Relaxed crystal structures

Rb7O3F (Cmcm), relaxed in r2SCAN:
{"group": "Cmcm", "cell": {"a": 9.724, "b": 13.315, "c": 9.153}, "sites": [["Rb", "4c", 0, 0.1235, 0.25], ["Rb", "4c", 0, 0.3878, 0.25], ["Rb", "4c", 0, 0.8593, 0.25], ["Rb", "16h", 0.239, 0.3735, 0.5222], ["O", "4a", 0, 0, 0], ["O", "8g", 0.2259, 0.265, 0.25], ["F", "4b", 0, 0.5, 0]]}

Rb2O (Fm-3m), relaxed in r2SCANh:
{"group": "Fm-3m", "cell": {"a": 6.731}, "sites": [["Rb", "8c", 0.25, 0.25, 0.25], ["O", "4a", 0, 0, 0]]}

BaI2·2H2O (C2/c), relaxed in r2SCAN:
{"group": "C2/c", "cell": {"a": 11.163, "b": 7.622, "c": 8.667, "beta": 112.94}, "sites": [["Ba", "4e", 0, 0.0969, 0.25], ["O", "8f", 0.0061, 0.2178, 0.9424], ["H", "8f", 0.0684, 0.2913, 0.6219], ["H", "8f", 0.0811, 0.2908, 0.9543], ["I", "8f", 0.2107, 0.4804, 0.3494]]}

CsCOF3 (P21/c), relaxed in r2SCAN:
{"group": "P2_1/c", "cell": {"a": 5.906, "b": 7.764, "c": 9.513, "beta": 90.67}, "sites": [["Cs", "4e", 0.2289, 0.1567, 0.1811], ["C", "4e", 0.2397, 0.7062, 0.0645], ["O", "4e", 0.0689, 0.7076, 0.5818], ["F", "4e", 0.2659, 0.6282, 0.9324], ["F", "4e", 0.2746, 0.5668, 0.1582], ["F", "4e", 0.4504, 0.703, 0.5797]]}
